Relaxed structures from a DFT study of Ru(Me-amd)2(CO)2 adsorbed on Ru(0001) precovered with 12.6 Si per nm²

They can include metastable forms and reference structures, such as a clean host or a free molecule. Learned potentials proposed many of the starting structures, and made any amorphous part.

A slab (C10H18N4O2Ru101Si20), relaxed in rev-vdW-DF2 with the first 50 atoms held:
155
Lattice="13.5531 0 0 -6.7765 11.7373 0 0 0 30" pbc="T T F"
Ru 0 1.565 6
Ru 2.711 1.565 6
Ru 5.421 1.565 6
Ru 8.132 1.565 6
Ru 10.842 1.565 6
Ru -1.355 3.912 6
Ru 1.355 3.912 6
Ru 4.066 3.912 6
Ru 6.777 3.912 6
Ru 9.487 3.912 6
Ru -2.711 6.26 6
Ru 0 6.26 6
Ru 2.711 6.26 6
Ru 5.421 6.26 6
Ru 8.132 6.26 6
Ru -4.066 8.607 6
Ru -1.355 8.607 6
Ru 1.355 8.607 6
Ru 4.066 8.607 6
Ru 6.776 8.607 6
Ru -5.421 10.955 6
Ru -2.711 10.955 6
Ru 0 10.955 6
Ru 2.711 10.955 6
Ru 5.421 10.955 6
Ru 1.355 0.782 8.138
Ru 4.066 0.782 8.138
Ru 6.777 0.782 8.138
Ru 9.487 0.782 8.138
Ru 12.198 0.782 8.138
Ru 0 3.13 8.138
Ru 2.711 3.13 8.138
Ru 5.421 3.13 8.138
Ru 8.132 3.13 8.138
Ru 10.843 3.13 8.138
Ru -1.355 5.477 8.138
Ru 1.355 5.477 8.138
Ru 4.066 5.477 8.138
Ru 6.777 5.477 8.138
Ru 9.487 5.477 8.138
Ru -2.711 7.825 8.138
Ru 0 7.825 8.138
Ru 2.711 7.825 8.138
Ru 5.421 7.825 8.138
Ru 8.132 7.825 8.138
Ru -4.066 10.172 8.138
Ru -1.355 10.172 8.138
Ru 1.355 10.172 8.138
Ru 4.066 10.172 8.138
Ru 6.777 10.172 8.138
Ru 5.422 1.588 10.228
Ru -1.357 3.915 10.242
Ru 1.364 3.918 10.245
Ru 6.755 3.897 10.25
Ru 9.481 3.916 10.246
Ru 5.423 6.242 10.248
Ru 2.71 6.259 10.238
Ru 8.133 6.259 10.239
Ru -4.056 8.619 10.228
Ru 1.345 8.619 10.224
Ru 4.067 8.607 10.235
Ru 6.78 8.607 10.24
Ru -2.688 10.924 10.246
Ru -0.022 10.925 10.247
Ru 5.423 10.962 10.239
Ru 0.001 1.556 10.251
Ru 2.713 1.572 10.252
Ru 8.129 1.573 10.253
Ru 10.841 1.557 10.251
Ru 4.09 3.895 10.251
Ru -2.716 6.273 10.264
Ru 0.008 6.271 10.265
Ru -1.355 8.638 10.264
Ru -5.408 10.953 10.255
Ru 2.697 10.957 10.253
Ru 4.071 0.799 12.313
Ru 6.776 0.8 12.316
Ru 5.424 7.813 12.343
Ru 1.338 0.791 12.391
Ru 9.509 0.787 12.398
Ru 12.202 0.766 12.436
Ru 0.025 3.147 12.354
Ru 2.715 3.098 12.38
Ru 8.133 3.101 12.381
Ru 10.82 3.142 12.365
Ru -1.351 5.455 12.362
Ru 1.35 5.495 12.421
Ru 4.087 5.462 12.364
Ru 6.761 5.462 12.367
Ru 9.502 5.493 12.409
Ru -2.746 7.826 12.393
Ru 0.044 7.825 12.396
Ru 2.722 7.829 12.35
Ru 8.13 7.818 12.366
Ru -4.071 10.151 12.39
Ru 1.363 10.151 12.388
Ru 4.074 10.167 12.355
Ru 6.777 10.173 12.374
Ru 5.42 3.117 12.917
Ru -1.347 10.174 12.894
Si -3.001 11.24 14.343
Si 3.793 2.044 14.39
Si 7.05 2.056 14.391
Si 1.331 2.591 14.394
Si 9.491 2.668 14.431
Si -2.581 4.593 14.417
Si -0.15 4.552 14.418
Si 5.42 5.054 14.404
Si 3.127 6.447 14.373
Si 7.685 6.422 14.412
Si -1.356 8.246 14.37
Si 4.168 8.638 14.364
Si 6.658 8.607 14.375
Si 2.724 10.604 14.415
Si 0.295 11.245 14.351
Si -0.046 0.673 14.521
Si 10.889 0.77 14.528
Si -3.49 6.794 14.504
Si 0.742 6.763 14.513
Si -5.412 10.523 14.452
H 2.583 4.584 16.157
H 1.499 8.361 16.56
H 3.372 3.406 17.24
C 2.86 4.384 17.213
H 3.599 5.159 17.486
C 1.603 8.703 17.613
H 2.405 9.458 17.638
O -1.831 6.105 17.671
H 2.261 1.812 17.884
H 0.654 9.199 17.88
N 1.716 4.449 18.065
H 4.966 7.218 18.244
H 0.555 1.514 18.258
C -0.834 6.033 18.261
H 4.242 8.835 18.292
N 1.851 7.603 18.494
C 1.476 1.996 18.627
C 1.238 3.464 18.827
C 4.334 7.893 18.845
C 2.993 7.269 19.097
Ru 0.766 5.978 19.221
H 1.757 1.503 19.569
N 0.475 3.984 19.788
H 4.859 8.089 19.79
H 3.979 4.53 19.938
N 2.76 6.26 19.939
H -1.483 3.248 20.107
C 3.77 5.434 20.543
C -0.482 3.256 20.58
C -0.042 6.943 20.596
H -0.172 2.21 20.737
H 4.722 5.973 20.678
H 3.428 5.091 21.531
O -0.543 7.494 21.485
H -0.586 3.732 21.565

A slab (C10H18N4O2Ru101Si20), relaxed in rev-vdW-DF2 with the first 50 atoms held:
155
Lattice="13.5531 0 0 -6.7765 11.7373 0 0 0 30" pbc="T T F"
Ru 0 1.565 6
Ru 2.711 1.565 6
Ru 5.421 1.565 6
Ru 8.132 1.565 6
Ru 10.842 1.565 6
Ru -1.355 3.912 6
Ru 1.355 3.912 6
Ru 4.066 3.912 6
Ru 6.777 3.912 6
Ru 9.487 3.912 6
Ru -2.711 6.26 6
Ru 0 6.26 6
Ru 2.711 6.26 6
Ru 5.421 6.26 6
Ru 8.132 6.26 6
Ru -4.066 8.607 6
Ru -1.355 8.607 6
Ru 1.355 8.607 6
Ru 4.066 8.607 6
Ru 6.776 8.607 6
Ru -5.421 10.955 6
Ru -2.711 10.955 6
Ru 0 10.955 6
Ru 2.711 10.955 6
Ru 5.421 10.955 6
Ru 1.355 0.782 8.138
Ru 4.066 0.782 8.138
Ru 6.777 0.782 8.138
Ru 9.487 0.782 8.138
Ru 12.198 0.782 8.138
Ru 0 3.13 8.138
Ru 2.711 3.13 8.138
Ru 5.421 3.13 8.138
Ru 8.132 3.13 8.138
Ru 10.843 3.13 8.138
Ru -1.355 5.477 8.138
Ru 1.355 5.477 8.138
Ru 4.066 5.477 8.138
Ru 6.777 5.477 8.138
Ru 9.487 5.477 8.138
Ru -2.711 7.825 8.138
Ru 0 7.825 8.138
Ru 2.711 7.825 8.138
Ru 5.421 7.825 8.138
Ru 8.132 7.825 8.138
Ru -4.066 10.172 8.138
Ru -1.355 10.172 8.138
Ru 1.355 10.172 8.138
Ru 4.066 10.172 8.138
Ru 6.777 10.172 8.138
Ru 0.012 1.563 10.238
Ru 2.711 1.574 10.247
Ru 5.428 1.59 10.217
Ru 8.127 1.57 10.239
Ru 10.843 1.567 10.242
Ru 4.09 3.893 10.243
Ru 9.486 3.913 10.245
Ru 2.716 6.255 10.231
Ru 8.136 6.256 10.221
Ru -4.057 8.616 10.213
Ru 1.359 8.623 10.232
Ru -2.691 10.919 10.242
Ru -0.036 10.931 10.219
Ru 2.723 10.944 10.236
Ru -1.358 3.918 10.259
Ru 1.355 3.916 10.255
Ru 6.759 3.894 10.255
Ru -2.707 6.264 10.264
Ru 0.004 6.261 10.257
Ru 5.425 6.251 10.264
Ru -1.365 8.632 10.256
Ru 4.085 8.624 10.27
Ru 6.756 8.603 10.251
Ru 5.396 10.947 10.258
Ru -5.415 10.96 10.257
Ru 4.083 0.803 12.294
Ru 6.775 0.774 12.3
Ru 9.535 0.801 12.343
Ru 8.143 7.826 12.32
Ru 1.348 10.203 12.333
Ru 1.36 0.783 12.408
Ru 12.209 0.786 12.363
Ru 0.028 3.136 12.403
Ru 2.724 3.106 12.374
Ru 8.143 3.071 12.381
Ru 10.815 3.153 12.42
Ru 4.093 5.448 12.356
Ru -1.357 5.481 12.426
Ru 1.345 5.502 12.387
Ru 6.78 5.462 12.369
Ru 9.47 5.484 12.382
Ru -2.763 7.825 12.38
Ru 0.03 7.82 12.364
Ru 2.699 7.807 12.376
Ru -4.075 10.155 12.364
Ru 6.775 10.164 12.359
Ru 5.398 7.815 12.471
Ru 4.025 10.191 12.734
Ru -1.38 10.166 12.836
Ru 5.452 3.103 12.92
Si 8.007 6.313 14.31
Si -1.308 8.223 14.324
Si -2.971 11.241 14.323
Si 0.286 11.164 14.333
Si 10.937 0.248 14.393
Si 3.818 2.046 14.367
Si 7.093 1.971 14.379
Si 9.559 2.304 14.356
Si 0.254 4.709 14.438
Si 5.553 5 14.402
Si -3.032 6.423 14.442
Si 3.787 6.717 14.395
Si 1.268 7.078 14.405
Si 7.083 8.618 14.387
Si 2.254 9.443 14.402
Si -5.384 10.743 14.406
Si -0.106 0.861 14.491
Si 1.441 2.667 14.469
Si -2.089 4.251 14.531
Si 4.743 8.89 14.678
H -2.631 8.948 16.433
H -4.386 8.945 16.732
O 8.011 3.976 16.857
H 5.853 6.906 17.095
C -3.411 8.719 17.189
H -0.363 6.411 17.323
H -0.815 8.117 17.482
C 8.363 4.836 17.558
N -3.394 7.334 17.584
H 5.485 8.492 17.807
C -0.893 7.135 17.964
C 5.86 7.479 18.034
H -3.26 9.419 18.033
C -2.326 6.73 18.143
N 7.193 7.505 18.573
H 5.142 6.992 18.724
H 6.92 10.304 18.733
Ru 8.783 6.182 18.767
N -2.739 5.718 18.891
H -0.37 7.175 18.931
H -2.081 3.724 18.955
H -0.844 4.933 19.398
C 7.673 8.415 19.423
C -1.916 4.689 19.468
C 7.018 9.741 19.674
N 8.797 7.957 19.971
C 8.017 5.146 20.113
H 6.004 9.597 20.078
H -2.854 8.838 20.181
H -5.968 10.35 20.385
H -2.174 4.546 20.529
C -3.794 8.683 20.746
O 7.601 4.5 20.982
H -4.157 9.674 21.06
H -3.53 8.116 21.654

A slab (Ru100Si20), relaxed in rev-vdW-DF2 with the first 50 atoms held:
120
Lattice="13.5531 0 0 -6.7765 11.7373 0 0 0 30" pbc="T T F"
Ru 0 1.565 6
Ru 2.711 1.565 6
Ru 5.421 1.565 6
Ru 8.132 1.565 6
Ru 10.842 1.565 6
Ru -1.355 3.912 6
Ru 1.355 3.912 6
Ru 4.066 3.912 6
Ru 6.777 3.912 6
Ru 9.487 3.912 6
Ru -2.711 6.26 6
Ru 0 6.26 6
Ru 2.711 6.26 6
Ru 5.421 6.26 6
Ru 8.132 6.26 6
Ru -4.066 8.607 6
Ru -1.355 8.607 6
Ru 1.355 8.607 6
Ru 4.066 8.607 6
Ru 6.776 8.607 6
Ru -5.421 10.955 6
Ru -2.711 10.955 6
Ru 0 10.955 6
Ru 2.711 10.955 6
Ru 5.421 10.955 6
Ru 1.355 0.782 8.138
Ru 4.066 0.782 8.138
Ru 6.777 0.782 8.138
Ru 9.487 0.782 8.138
Ru 12.198 0.782 8.138
Ru 0 3.13 8.138
Ru 2.711 3.13 8.138
Ru 5.421 3.13 8.138
Ru 8.132 3.13 8.138
Ru 10.843 3.13 8.138
Ru -1.355 5.477 8.138
Ru 1.355 5.477 8.138
Ru 4.066 5.477 8.138
Ru 6.777 5.477 8.138
Ru 9.487 5.477 8.138
Ru -2.711 7.825 8.138
Ru 0 7.825 8.138
Ru 2.711 7.825 8.138
Ru 5.421 7.825 8.138
Ru 8.132 7.825 8.138
Ru -4.066 10.172 8.138
Ru -1.355 10.172 8.138
Ru 1.355 10.172 8.138
Ru 4.066 10.172 8.138
Ru 6.777 10.172 8.138
Ru 0.012 1.563 10.237
Ru 2.711 1.573 10.247
Ru 5.428 1.589 10.218
Ru 8.128 1.569 10.241
Ru 10.842 1.565 10.241
Ru 4.09 3.893 10.244
Ru 9.485 3.913 10.241
Ru 2.715 6.255 10.231
Ru 8.135 6.258 10.217
Ru -4.058 8.615 10.213
Ru 1.358 8.623 10.235
Ru -2.691 10.918 10.241
Ru -0.037 10.931 10.221
Ru 2.724 10.944 10.24
Ru -1.358 3.919 10.256
Ru 1.355 3.917 10.255
Ru 6.758 3.893 10.254
Ru -2.705 6.264 10.26
Ru 0.004 6.263 10.258
Ru 5.423 6.252 10.261
Ru -1.363 8.634 10.256
Ru 4.085 8.624 10.27
Ru 6.758 8.602 10.254
Ru 5.397 10.945 10.259
Ru -5.416 10.96 10.257
Ru 4.083 0.801 12.293
Ru 6.776 0.777 12.304
Ru 9.537 0.802 12.349
Ru 8.144 7.82 12.324
Ru 1.348 10.204 12.334
Ru 1.359 0.782 12.408
Ru 12.211 0.784 12.36
Ru 0.026 3.139 12.4
Ru 2.723 3.105 12.373
Ru 8.145 3.07 12.382
Ru 10.818 3.151 12.411
Ru 4.091 5.448 12.355
Ru -1.357 5.482 12.426
Ru 1.344 5.503 12.389
Ru 6.778 5.462 12.364
Ru 9.466 5.483 12.37
Ru -2.756 7.83 12.375
Ru 0.028 7.822 12.375
Ru 2.7 7.808 12.376
Ru -4.075 10.155 12.362
Ru 6.777 10.162 12.364
Ru 5.4 7.814 12.47
Ru 4.028 10.189 12.745
Ru -1.379 10.166 12.848
Ru 5.447 3.102 12.914
Si 8.017 6.276 14.312
Si -2.977 11.238 14.323
Si 0.296 11.17 14.334
Si 10.941 0.254 14.394
Si 3.813 2.041 14.364
Si 7.088 1.987 14.388
Si 9.568 2.322 14.359
Si 0.282 4.693 14.445
Si 5.556 4.997 14.399
Si -3.001 6.4 14.397
Si 3.786 6.714 14.396
Si 1.269 7.085 14.411
Si -1.317 8.234 14.351
Si 7.09 8.592 14.394
Si 2.257 9.446 14.403
Si -5.376 10.712 14.418
Si -0.103 0.821 14.493
Si 1.434 2.636 14.464
Si -2.052 4.225 14.52
Si 4.753 8.874 14.684
